Relaxed point defects in AsV3Ag4Hg4O16 (Cmc21)

Each is one defect in a periodic cell, named by the atoms that it adds and removes. Nearby atoms may have rearranged, and its site needn't be the most stable one. Unless it was free, the lattice is the bulk crystal's, which may come from another functional.

O in place of one As atom (Ag16As3Hg16O65V12, charge +2, atomic moments summing to 0.9 μB), loosely relaxed in r2SCAN:
112
Lattice="0 -10.8988 0 7.1633 -5.4494 10.1892 -7.1633 -5.4494 10.1892" pbc="T T T"
O 0.153 -5.211 1.372
O -0.467 -11.578 1.514
O -0.032 -10.32 1.475
V 0.043 -6.928 1.793
Ag 0.067 -3.29 2.046
O 0.107 -12.249 2.638
O 0.057 -7.226 3.484
Ag -0.013 -9.518 3.749
O 2.266 -4.891 3.855
O -2.08 -10.521 3.98
O -2.289 -5.092 3.967
O 2.124 -10.402 4.096
Hg -1.804 -12.311 4.985
Hg 1.757 -12.182 5.114
Hg -1.777 -6.716 5.128
Hg 1.784 -6.574 5.091
O -1.441 -14.049 6.05
O 1.436 -13.998 6.055
O 1.437 -8.42 6.222
O -1.434 -8.445 6.281
O -0.01 -10.817 6.427
O 0.036 -5.488 6.529
Ag -3.507 -4.102 6.501
O -3.614 -11.966 6.616
O 3.591 -11.813 6.614
Ag -3.518 -9.592 6.587
Ag 3.666 -9.405 6.603
Ag 3.529 -3.996 6.603
O 3.694 -6.313 6.687
As 0.033 -9.177 6.837
V 0.005 -3.806 6.78
O -4.028 -6.218 7.184
V -3.565 -12.262 8.326
V 3.533 -12.055 8.327
V 3.587 -6.621 8.413
O -0.013 -14.368 8.471
O 0.029 -8.972 8.54
Ag 0.019 -12.061 8.573
O 3.52 -8.297 8.744
V -3.609 -6.755 8.724
Ag 0.022 -6.598 8.735
O -3.503 -13.943 8.806
O 3.48 -13.722 8.782
O -3.452 -8.462 8.767
O -2.198 -11.434 8.939
O 5.02 -11.319 8.893
O -5.028 -11.589 8.958
O 2.154 -11.261 8.958
O 2.15 -5.838 8.989
O -2.125 -5.998 9.161
O 4.955 -5.964 9.261
O -4.895 -6.299 9.938
Hg -5.227 -14.959 10.003
Hg 5.198 -14.776 10.043
Hg -5.138 -9.726 10.001
Hg -1.678 -9.637 10.14
Hg -1.69 -15.079 10.219
Hg 1.704 -15.036 10.218
Hg 1.772 -9.422 10.164
Hg 5.108 -9.787 10.271
O -5.78 -13.217 11.312
O -1.444 -13.222 11.267
O 5.753 -13.017 11.319
O -1.202 -7.81 11.254
O 1.389 -13.262 11.398
O 1.592 -7.593 11.376
O -0.001 -10.853 11.559
O -0.017 -16.204 11.67
Ag -3.659 -12.496 11.715
O 3.639 -15.542 11.76
Ag 3.571 -12.433 11.798
O -3.184 -10.322 11.803
Ag 3.899 -6.898 11.793
O -3.557 -15.744 11.905
As -0.046 -12.505 11.946
O 3.1 -10.227 11.905
O -5.074 -8.624 11.855
Ag -4.197 -6.831 11.855
O 5.24 -8.613 11.971
V 0.091 -7.002 12.002
V -3.539 -9.588 13.331
V 3.623 -15.233 13.493
V 3.446 -9.774 13.542
V -3.564 -15.199 13.61
O -0.123 -12.745 13.644
O -3.473 -7.753 13.564
O 0.008 -18.234 13.741
Ag 0.022 -9.687 13.689
O -3.547 -13.512 13.832
Ag 0.028 -15.136 13.861
O 3.643 -13.58 13.891
O 3.397 -8.092 13.92
O 2.212 -15.944 14.134
O -2.214 -10.1 14.317
O -2.179 -15.85 14.35
O 2.099 -10.464 14.434
Hg -1.782 -12.12 15.245
Hg -1.728 -17.806 15.293
Hg 1.733 -17.803 15.298
Hg 1.804 -12.327 15.326
O 1.517 -14.117 16.364
O -1.325 -13.971 16.457
O 0.01 -16.451 16.621
O -1.424 -19.453 16.721
O 1.418 -19.544 16.659
O -0.089 -11.043 16.806
V 0.061 -14.788 17.062
As -0.01 -9.394 17.188
Ag -0.045 -17.586 18.802
O 0.141 -14.561 18.8
Ag -0.166 -12.309 18.828
O 0.02 -20.111 18.915

O in place of one As atom (Ag16As3Hg16O65V12, charge -2, atomic moments summing to 2.8 μB), loosely relaxed in r2SCAN:
112
Lattice="0 -10.8988 0 7.1633 -5.4494 10.1892 -7.1633 -5.4494 10.1892" pbc="T T T"
O 0.302 -10.752 0.688
O -0.099 -5.467 1.49
V 0.002 -7.141 1.812
O 0.766 -11.089 1.903
Ag -0.073 -3.718 2.816
O -0.033 -7.451 3.541
O -1.945 -10.26 3.746
Ag 0.223 -9.883 3.802
O -1.914 -4.675 3.813
O 2.202 -5.04 3.879
O -0.018 -12.839 3.996
O 2.422 -10.269 4.133
Hg -1.782 -6.752 5.05
Hg 1.599 -6.758 5.12
Hg 1.664 -12.49 5.193
Hg -1.721 -12.353 5.187
O -1.596 -8.739 6.341
O 1.199 -8.696 6.277
O -3.484 -11.968 6.484
O 3.302 -11.965 6.541
Ag -3.818 -9.497 6.496
Ag 3.411 -9.505 6.522
Ag 3.534 -4.041 6.478
O 1.283 -14.414 6.64
O -1.512 -14.305 6.584
O -3.61 -6.483 6.556
O 3.346 -6.397 6.602
O -0.203 -5.87 6.579
Ag -3.684 -4.107 6.555
O -0.101 -11.093 6.729
As -0.183 -9.416 6.977
V -0.154 -4.224 7.172
V -3.604 -12.117 8.252
V 3.386 -12.138 8.307
V -3.663 -6.826 8.292
V 3.403 -6.663 8.335
Ag -0.145 -12.407 8.72
O -0.118 -9.08 8.683
O -3.61 -8.496 8.687
O 3.331 -8.344 8.693
O -3.566 -13.757 8.841
O 3.423 -13.765 8.819
O -5.061 -11.328 8.793
O 4.852 -11.356 8.851
O -2.274 -11.336 8.899
Ag -0.082 -6.728 8.904
O -5.132 -6.144 8.939
O 4.875 -5.969 8.934
O -0.188 -14.825 8.955
O 2.025 -11.377 8.987
O -2.327 -6.042 8.975
O 2.058 -5.862 9.02
Hg -5.224 -14.874 9.785
Hg 5.23 -15.027 9.991
Hg 5.265 -9.627 9.974
Hg 1.803 -9.484 10.196
Hg -1.801 -9.409 10.198
Hg 1.726 -14.956 10.318
Hg -5.277 -9.804 10.278
Hg -1.804 -15.197 10.449
O 5.915 -8.011 11.032
O -1.226 -12.974 11.123
O 5.79 -13.343 11.233
O -5.696 -13.19 11.337
O 1.367 -7.626 11.292
O -1.428 -7.485 11.405
O 1.563 -13.025 11.453
Ag -3.525 -12.406 11.573
O 0.142 -10.615 11.65
O -3.562 -15.582 11.73
Ag 3.788 -12.237 11.686
Ag 4.389 -6.629 11.741
O 0.107 -16.085 11.806
O 3.531 -15.398 11.764
O -3.135 -10.159 11.796
O 3.475 -9.977 11.818
As 0.097 -12.296 11.941
O -5.365 -8.668 12.008
Ag -4.384 -6.75 11.986
V 0.029 -6.909 12.058
V -3.576 -9.684 13.447
V -3.414 -15.105 13.472
V 3.753 -15.009 13.469
V 3.713 -9.519 13.471
O -0.033 -12.584 13.631
O -3.369 -13.424 13.714
O 3.664 -7.812 13.703
O 0.083 -18.232 13.786
Ag -0.036 -9.654 13.84
Ag 0.241 -14.976 13.889
O 3.754 -13.305 13.851
O -3.503 -8.016 13.91
O -1.961 -15.821 14.097
O -2.232 -10.355 14.349
O 2.458 -15.741 14.353
O 2.4 -10.18 14.398
Hg 1.85 -17.727 15.134
Hg 1.801 -12.124 15.145
Hg -1.809 -17.665 15.224
Hg -1.869 -12.227 15.332
O 1.218 -13.97 16.136
O -1.614 -14.005 16.519
O -0.023 -10.852 16.459
O -1.498 -19.359 16.571
O 1.378 -19.33 16.619
O -0.085 -16.379 16.64
V -0.086 -14.704 16.997
As -0.055 -9.272 17.033
O -0.073 -20.009 18.743
O 0.163 -14.439 18.687
Ag -0.093 -17.551 18.776
Ag 0.139 -12.553 19.822

O in place of one As atom (Ag16As3Hg16O65V12, charge -4, atomic moments summing to 0.9 μB), loosely relaxed in r2SCAN:
112
Lattice="0 -10.8988 0 7.1633 -5.4494 10.1892 -7.1633 -5.4494 10.1892" pbc="T T T"
O 0.429 -9.985 0.993
O 0.529 -11.329 1.416
O -0.398 -5.372 1.812
V -0.092 -7.022 1.858
Ag -0.107 -3.451 2.844
Ag 0.05 -10.049 3.518
O -0.059 -7.612 3.538
O -2.197 -10.318 3.814
O 2.141 -5.094 3.795
O -0.017 -12.503 4.006
O 2.293 -10.328 3.969
O -2.48 -5.004 4.188
Hg 1.645 -6.831 5.04
Hg -1.766 -6.923 5.051
Hg 1.704 -12.421 5.215
Hg -1.732 -12.343 5.2
O -1.457 -8.773 6.342
O 1.352 -8.686 6.329
Ag 3.608 -4.064 6.432
O -1.422 -14.318 6.538
O -3.454 -11.926 6.481
Ag -3.705 -9.474 6.487
Ag -3.592 -4.185 6.519
O 1.369 -3.531 6.533
O 3.374 -11.911 6.559
Ag 3.561 -9.486 6.555
O -3.641 -6.542 6.616
O 3.382 -6.44 6.633
O -0.127 -5.881 6.583
O 0.018 -11.101 6.758
As -0.028 -9.431 6.988
V -0.057 -4.224 7.121
V -3.562 -12.144 8.226
V 3.468 -12.134 8.314
V -3.685 -6.815 8.354
V 3.41 -6.685 8.361
O -3.587 -13.822 8.728
Ag -0.026 -12.391 8.722
O -0.028 -9.108 8.696
O -3.474 -8.481 8.737
O 3.377 -8.37 8.737
O 3.499 -13.779 8.766
O -4.997 -11.314 8.75
O 4.936 -11.346 8.836
Ag -0.184 -6.746 8.809
O -0.065 -14.751 8.895
O -2.206 -11.426 8.891
O 2.122 -11.382 9.021
O -5.165 -6.232 9.012
O -2.392 -5.902 8.995
O 2.003 -5.942 8.974
O 4.829 -5.941 9.021
Hg -5.147 -14.758 9.871
Ag -6.929 -7.193 9.902
Hg 5.305 -9.659 10.033
Hg 5.377 -15.056 10.069
Hg 1.828 -14.949 10.22
Hg -1.807 -9.475 10.189
Hg 1.835 -9.434 10.242
Hg -5.166 -9.908 10.328
Hg -1.691 -15.169 10.424
O 5.839 -8.023 11.122
O -1.05 -7.498 11.074
O 5.743 -13.206 11.154
O -1.302 -12.996 11.175
O -5.754 -12.733 11.266
O 1.5 -13.031 11.42
O 0.105 -10.624 11.539
O 1.721 -7.511 11.461
Ag -3.559 -12.432 11.649
O -3.477 -15.483 11.741
O 3.526 -15.366 11.696
Ag 3.724 -12.29 11.739
Ag 4.063 -6.827 11.696
O 0.182 -16.026 11.752
O 3.472 -10.013 11.842
Ag -4.22 -6.715 11.782
As 0.056 -12.288 11.92
O -2.896 -10.255 11.923
O -5.03 -8.731 11.973
V 0.226 -6.85 11.985
V 3.55 -15.072 13.436
V -3.68 -9.645 13.404
V -3.495 -15.096 13.487
V 3.435 -9.642 13.545
O -0.081 -12.547 13.611
O -0.007 -18.186 13.672
Ag -0.356 -9.594 13.727
O -3.523 -13.42 13.842
Ag 0.072 -14.909 13.886
O 3.538 -13.403 13.908
O 3.567 -7.96 13.888
O -3.576 -8.009 13.992
O 2.179 -15.877 14.142
O 1.899 -10.214 14.135
O -2.063 -15.796 14.193
O -2.382 -10.311 14.486
Hg -1.815 -17.676 15.203
Hg 1.765 -17.736 15.181
Hg 1.752 -12.089 15.217
Hg -1.877 -12.2 15.33
O 1.371 -14.002 16.218
O -1.406 -19.36 16.506
O 1.463 -19.422 16.54
O -1.48 -13.98 16.476
O -0.015 -16.395 16.621
O -0.019 -10.905 16.567
V 0.01 -14.719 17.014
As 0.002 -9.29 17.025
O -0.016 -19.932 18.711
O 0.186 -14.489 18.703
Ag -0.039 -17.548 18.81

Ag in place of one O atom (Ag17As4Hg16O63V12, charge +1), loosely relaxed in r2SCAN:
112
Lattice="0 -10.8988 0 7.1633 -5.4494 10.1892 -7.1633 -5.4494 10.1892" pbc="T T T"
O -0.082 -10.725 1.381
O -0.145 -5.351 1.613
As 0.031 -1.526 1.65
V -0.062 -7.069 1.885
O 0.116 -12.669 3.363
Ag 0.024 -9.76 3.589
O -0.057 -7.419 3.579
Ag -0.113 -4.085 3.679
O -2.199 -10.423 3.927
O 2.209 -10.44 3.992
O -2.247 -5.003 4.016
O 2.076 -4.998 3.96
Hg -1.757 -12.256 4.967
Hg 1.837 -12.252 5.119
Hg -1.775 -6.854 5.104
Hg 1.729 -6.8 5.139
O -1.316 -14.041 6.113
O 1.513 -14.067 6.238
O 1.404 -8.659 6.246
O -1.452 -8.658 6.324
O -0.004 -11.037 6.476
O 0.029 -5.561 6.482
Ag -3.472 -4.007 6.501
O -3.528 -11.884 6.594
O 3.662 -11.819 6.721
Ag -3.607 -9.521 6.651
Ag 3.619 -9.466 6.668
O -3.525 -6.374 6.66
O 3.558 -6.386 6.655
Ag 3.619 -4.029 6.736
As -0.007 -9.385 6.88
V 0.061 -3.884 6.853
V -3.549 -12.199 8.308
V 3.591 -12.076 8.449
V 3.524 -6.647 8.387
V -3.516 -6.542 8.372
O 0.012 -14.491 8.575
Ag -0.063 -12.163 8.64
O 0.01 -9.119 8.575
O -3.386 -13.868 8.718
Ag 0.055 -6.745 8.664
O 3.508 -8.318 8.804
O 3.628 -13.744 8.859
O -5.067 -11.663 8.887
O -3.69 -8.194 8.906
O 2.122 -11.392 9.026
O -2.234 -11.314 9.015
O -2.067 -5.909 9.012
O 4.959 -5.932 9.02
O 2.138 -5.849 9.032
O -4.902 -5.668 9.006
O 4.959 -11.26 9.161
Hg -5.327 -14.798 10.146
Hg 5.348 -15.073 10.239
Hg -1.719 -14.963 10.182
Hg 1.759 -14.923 10.185
Hg -1.872 -9.566 10.161
Hg 1.768 -9.58 10.194
Hg 5.298 -9.403 10.211
Ag -5.281 -7.561 10.344
Hg -5.631 -10.174 10.407
O -1.401 -13.099 11.304
O -1.378 -7.82 11.286
O 1.452 -7.716 11.305
O 5.719 -13.224 11.354
O -5.742 -13.126 11.394
O 1.429 -13.129 11.408
O 5.648 -7.665 11.424
O -0.037 -16.24 11.547
O 0.002 -10.736 11.625
O -3.744 -10.002 11.73
O -3.523 -15.373 11.816
O 3.501 -15.362 11.774
Ag 3.623 -12.299 11.767
O 3.527 -9.965 11.807
Ag 3.522 -6.82 11.81
Ag -3.516 -12.353 11.866
V 0.019 -7.015 11.944
As 0 -12.396 11.984
Ag -3.209 -6.701 12.045
V 3.537 -15.119 13.505
V -3.683 -9.718 13.472
V 3.509 -9.711 13.531
V -3.547 -15.121 13.558
O -0.001 -18.155 13.674
Ag 0.008 -15.09 13.73
O -0.064 -12.712 13.672
Ag -0.081 -9.593 13.772
O -3.654 -8.035 13.842
O 3.571 -13.453 13.944
O -3.574 -13.458 13.997
O 3.508 -8.039 13.951
O -2.247 -10.459 14.063
O -2.135 -15.871 14.222
O 2.131 -15.871 14.165
O 2.075 -10.448 14.161
Hg 1.779 -17.736 15.282
Hg 1.79 -12.279 15.255
Hg -1.814 -12.233 15.297
Hg -1.712 -17.686 15.358
O -1.38 -19.604 16.344
O 1.456 -19.552 16.498
O -1.353 -14.025 16.52
O 1.477 -14.043 16.463
O 0.037 -16.466 16.665
O 0.013 -11.043 16.714
V 0.064 -14.805 17.109
As 0.023 -9.377 17.069
Ag -0.16 -12.267 18.687
O -0.062 -19.975 18.753
Ag -0.19 -17.617 18.816
O 0.107 -14.588 18.861

Ag in place of one O atom (Ag17As4Hg16O63V12, charge +3), loosely relaxed in r2SCAN:
112
Lattice="0 -10.8988 0 7.1633 -5.4494 10.1892 -7.1633 -5.4494 10.1892" pbc="T T T"
O -0.357 -5.221 1.309
O 0.017 -10.589 1.507
As -0.049 -1.389 1.788
Ag 0.135 -7.334 3.108
O 0.027 -12.664 3.461
Ag -0.034 -4.155 3.467
Ag -0.019 -9.952 3.924
O -2.176 -10.401 4.045
O -2.079 -5.137 3.961
O 2.028 -5.069 3.966
O 2.119 -10.469 4.084
Hg -1.813 -12.269 5.109
Hg 1.886 -12.295 5.157
Hg -1.719 -6.796 5.226
Hg 1.747 -6.737 5.244
O -1.363 -14.048 6.219
O 1.467 -8.596 6.244
O 1.515 -14.053 6.251
O -1.368 -8.618 6.288
O 0.109 -10.967 6.645
O -3.513 -6.325 6.648
O 0.034 -5.542 6.606
Ag 3.644 -4.064 6.63
O -3.562 -11.788 6.717
Ag 3.576 -9.602 6.676
Ag -3.642 -9.45 6.71
O 3.526 -6.403 6.665
Ag -3.497 -3.967 6.775
O 3.868 -11.896 6.867
V 0.057 -3.845 6.914
As 0.065 -9.304 6.959
V -3.466 -11.997 8.446
V 3.579 -6.687 8.389
V -3.544 -6.582 8.39
V 3.971 -12.309 8.54
O 0.044 -14.417 8.617
O 0.105 -8.965 8.63
Ag 0.3 -12.096 8.768
O 3.553 -8.392 8.775
O -3.546 -8.256 8.795
Ag -0.022 -6.607 8.816
O 3.744 -13.956 8.86
O -3.583 -13.653 8.895
O 5.033 -5.972 8.933
O -1.979 -11.327 9.028
O -4.991 -5.871 8.955
O -4.819 -11.145 9.135
O 2.206 -5.948 9.121
O -2.16 -5.798 9.095
O 5.619 -11.871 9.209
O 2.735 -11.456 9.358
Hg -5.405 -14.943 10.144
Hg -5.383 -9.294 10.104
Hg 5.257 -9.264 10.077
Hg -1.799 -14.92 10.237
Hg 1.801 -9.657 10.213
Hg -1.813 -9.573 10.225
Hg 1.715 -15.078 10.262
Hg 5.349 -15.202 10.379
V 6.603 -12.168 10.742
O -6.18 -12.95 10.916
O 1.254 -13.171 11.207
O -5.821 -7.522 11.248
O -1.499 -7.782 11.337
O 1.353 -7.832 11.33
O 5.647 -7.414 11.374
O -1.585 -13.174 11.469
O -0.023 -16.297 11.629
O -0.049 -10.816 11.609
O 5.562 -13.165 11.676
Ag -3.871 -12.303 11.697
O 3.757 -9.888 11.731
O -3.792 -15.431 11.753
O 3.526 -15.417 11.846
O -3.738 -9.957 11.795
Ag -3.559 -6.861 11.808
Ag 3.338 -12.298 11.867
Ag 3.386 -6.896 11.857
As -0.106 -12.476 11.983
V -0.052 -7.075 11.988
V -3.692 -15.131 13.473
V -3.67 -9.757 13.512
V 3.687 -9.749 13.481
V 3.535 -15.143 13.579
O 0.025 -12.766 13.665
O -0.034 -7.362 13.721
Ag -0.023 -15.153 13.806
O -3.786 -13.453 13.803
Ag -0.014 -9.703 13.766
O -3.6 -8.095 13.94
O 3.493 -13.482 13.989
O 2.229 -10.487 13.982
O 3.657 -8.11 13.995
O -2.246 -15.83 14.085
O -2.237 -10.527 14.077
O 2.144 -15.929 14.229
Hg 1.799 -17.816 15.249
Hg -1.765 -17.708 15.219
Hg -1.84 -12.291 15.219
Hg 1.808 -12.221 15.307
O -1.385 -19.59 16.379
O -1.485 -14.05 16.378
O 1.445 -19.561 16.521
O -0.042 -16.435 16.549
O 1.36 -14.005 16.551
O 0.035 -11.071 16.619
V -0.08 -14.788 17.055
As -0.007 -9.429 17.051
Ag 0.627 -17.715 18.357
O -0.049 -20.059 18.754
O -0.177 -14.612 18.817
Ag 0.055 -12.201 18.8

Ag in place of one O atom (Ag17As4Hg16O63V12, charge -1), loosely relaxed in r2SCAN:
112
Lattice="0 -10.8988 0 7.1633 -5.4494 10.1892 -7.1633 -5.4494 10.1892" pbc="T T T"
O -0.198 -10.662 1.472
O -0.185 -5.336 1.461
V -0.119 -7.012 1.796
As -0.053 -1.457 1.803
Ag 0.112 -4.094 3.424
O -0.014 -7.291 3.523
O -0.228 -12.615 3.577
Ag -0.122 -9.619 3.644
O -2.344 -10.269 3.89
O 2.063 -10.485 4.023
O 2.201 -5.016 4.01
O -2.169 -4.909 3.998
Hg -1.852 -12.303 4.977
Hg 1.732 -6.857 5.138
Hg -1.76 -6.751 5.1
Hg 1.728 -12.251 5.171
O -1.359 -8.659 6.119
O 1.503 -14.1 6.186
O -1.315 -14.178 6.363
O -3.461 -11.954 6.432
O 1.443 -8.674 6.385
Ag -3.547 -3.919 6.388
O -0.038 -11.041 6.518
Ag -3.569 -9.548 6.497
O 0.101 -5.656 6.535
O -3.576 -6.189 6.614
O 3.633 -11.891 6.682
Ag 3.593 -9.542 6.7
O 3.496 -6.465 6.734
Ag 3.612 -4.111 6.768
As -0.021 -9.385 6.899
V 0.115 -3.974 6.912
V -3.578 -12.292 8.188
V -3.439 -6.565 8.309
V 3.596 -12.128 8.418
O -3.199 -8.231 8.428
V 3.609 -6.746 8.448
O 0.189 -14.541 8.646
O -0.125 -9.138 8.592
O -3.597 -13.949 8.7
Ag -0.014 -12.176 8.652
O -5.027 -11.579 8.667
Ag 0.052 -6.771 8.741
O 3.674 -8.424 8.849
O 3.555 -13.793 8.864
O -2.235 -11.514 8.934
O 2.157 -11.346 8.994
O 5.057 -5.949 8.988
O -2.047 -5.757 9.005
O 4.984 -11.384 9.092
O -4.886 -6.138 9.194
O 2.215 -6.063 9.168
Hg -1.748 -14.767 10.034
Hg -5.088 -9.595 10.001
Hg -2.062 -9.638 10.131
Hg -5.407 -15.084 10.154
Hg 1.76 -15 10.213
Hg 5.313 -15.046 10.203
Hg 1.773 -9.582 10.17
Hg 5.44 -9.491 10.251
O -5.892 -13.162 11.216
O -1.302 -7.8 11.192
O 1.305 -13.063 11.308
O 5.614 -13.213 11.384
O -1.532 -13.146 11.41
O 1.493 -7.828 11.403
O 5.631 -7.605 11.421
Ag -2.791 -6.297 11.52
O 0.068 -16.287 11.598
Ag -3.864 -12.375 11.646
O -0.118 -10.715 11.569
O 3.408 -15.312 11.731
Ag 3.505 -12.297 11.69
O -3.75 -15.303 11.817
O 3.608 -9.967 11.766
Ag 3.533 -6.771 11.78
As -0.096 -12.368 11.961
V 0.057 -7.061 11.972
Ag -4.959 -7.9 12.061
O -3.068 -10.363 12.155
V 3.416 -15.012 13.471
V 3.553 -9.694 13.485
V -3.692 -15.154 13.573
O -0.078 -18.221 13.699
Ag -0.136 -15.039 13.708
O -0.087 -12.646 13.653
V -3.426 -9.814 13.723
Ag -0.028 -9.658 13.766
O -3.501 -8.075 13.755
O 3.446 -13.343 13.913
O 3.464 -8.024 13.889
O -3.696 -13.514 14.02
O -2.25 -15.92 14.136
O 2.018 -15.799 14.143
O 2.133 -10.457 14.107
O -2.094 -10.324 14.722
Hg -1.772 -17.736 15.321
Hg 1.712 -17.66 15.252
Hg 1.757 -12.245 15.295
Hg -1.786 -12.286 15.425
O -1.447 -14.14 16.348
O 1.399 -19.492 16.442
O 1.424 -14.05 16.468
O -0.005 -16.498 16.631
O -1.41 -19.427 16.699
O 0.055 -10.988 16.785
V -0.011 -14.832 17.043
As 0.029 -9.328 17.146
O 0.076 -19.984 18.845
O -0.077 -14.587 18.753
Ag 0.075 -12.235 18.924
Ag -0.052 -17.547 19.006

Ag in place of one Hg atom (Ag17As4Hg15O64V12, charge -1), loosely relaxed in r2SCAN:
112
Lattice="0 -10.8988 0 7.1633 -5.4494 10.1892 -7.1633 -5.4494 10.1892" pbc="T T T"
O -0.038 -10.781 1.443
O -0.036 -5.3 1.366
V -0.03 -6.981 1.796
As -0.03 -1.537 1.794
O -0.021 -12.755 3.482
Ag 0.002 -9.577 3.508
O -0.028 -7.241 3.544
Ag -0.005 -4.228 3.579
O -2.171 -10.453 3.926
O 2.147 -10.459 3.949
O -2.188 -4.964 3.964
O 2.165 -4.989 3.968
Hg -1.816 -12.251 5.081
Hg 1.811 -12.259 5.07
Hg -1.767 -6.818 5.107
Hg 1.766 -6.833 5.099
O -1.418 -14.06 6.221
O 1.431 -14.058 6.205
O -1.406 -8.686 6.248
O 1.439 -8.674 6.263
O 0.017 -11.052 6.511
O 0.011 -5.576 6.466
O -3.521 -6.414 6.646
O 3.608 -11.853 6.687
O -3.605 -11.806 6.656
Ag -3.615 -9.462 6.69
Ag 3.623 -9.505 6.681
O 3.55 -6.393 6.687
Ag -3.567 -4.065 6.715
Ag 3.557 -4.045 6.676
As 0.014 -9.391 6.876
V 0.008 -3.9 6.855
V -3.561 -12.085 8.387
V 3.59 -12.116 8.413
V -3.544 -6.673 8.392
V 3.594 -6.656 8.415
O 0.02 -14.541 8.582
O 0.013 -9.086 8.565
Ag 0.003 -12.207 8.657
Ag 0.01 -6.702 8.686
O 3.552 -13.786 8.816
O -3.512 -13.748 8.77
O -3.582 -8.349 8.846
O 3.621 -8.327 8.821
O 2.164 -11.355 9.036
O -2.133 -11.329 9.01
O -4.939 -5.931 8.982
O 5.018 -5.893 9.034
O -4.98 -11.369 9.075
O 5.012 -11.387 9.067
O -2.127 -5.906 9.062
O 2.176 -5.928 9.079
Ag -5.332 -14.987 10.185
Hg -1.814 -14.978 10.182
Hg 1.764 -14.984 10.198
Hg 5.418 -15.012 10.194
Hg 1.809 -9.553 10.172
Hg -5.408 -9.534 10.197
Hg -1.821 -9.529 10.172
Hg 5.409 -9.547 10.198
O 5.715 -13.212 11.331
O -1.436 -13.143 11.324
O 1.413 -13.134 11.332
O -1.438 -7.728 11.324
O 1.414 -7.746 11.301
O -5.795 -13.143 11.368
O -5.77 -7.696 11.352
O 5.712 -7.707 11.362
O 0.009 -16.221 11.573
O -0.015 -10.769 11.584
Ag -3.662 -12.364 11.707
Ag -3.594 -6.829 11.732
O -3.547 -15.391 11.817
O 3.532 -15.398 11.781
Ag 3.612 -12.31 11.764
O -3.615 -9.986 11.761
O 3.596 -9.952 11.763
Ag 3.541 -6.846 11.767
As -0.015 -12.428 11.952
V -0.003 -6.997 11.953
V -3.581 -15.148 13.526
V 3.565 -15.141 13.508
V -3.587 -9.707 13.483
V 3.564 -9.684 13.491
O -0.012 -12.724 13.64
O 0.007 -18.161 13.68
Ag -0.012 -9.598 13.726
Ag -0.011 -15.097 13.779
O -3.61 -13.471 13.933
O 3.598 -13.471 13.923
O -3.558 -8.033 13.879
O 3.535 -8.014 13.91
O -2.156 -10.458 14.106
O 2.138 -10.455 14.1
O -2.159 -15.884 14.199
O 2.146 -15.874 14.172
Hg -1.761 -17.715 15.293
Hg 1.752 -17.7 15.307
Hg -1.814 -12.244 15.268
Hg 1.804 -12.231 15.278
O -1.428 -19.564 16.396
O 1.416 -19.567 16.391
O -1.43 -14.041 16.415
O 1.414 -14.037 16.409
O -0.001 -16.451 16.711
O -0.007 -11.031 16.672
As -0.004 -9.369 17.042
V -0.006 -14.77 17.072
O 0.009 -19.981 18.721
O -0.005 -14.473 18.792
Ag 0.03 -17.628 18.92
Ag 0.069 -12.099 18.918
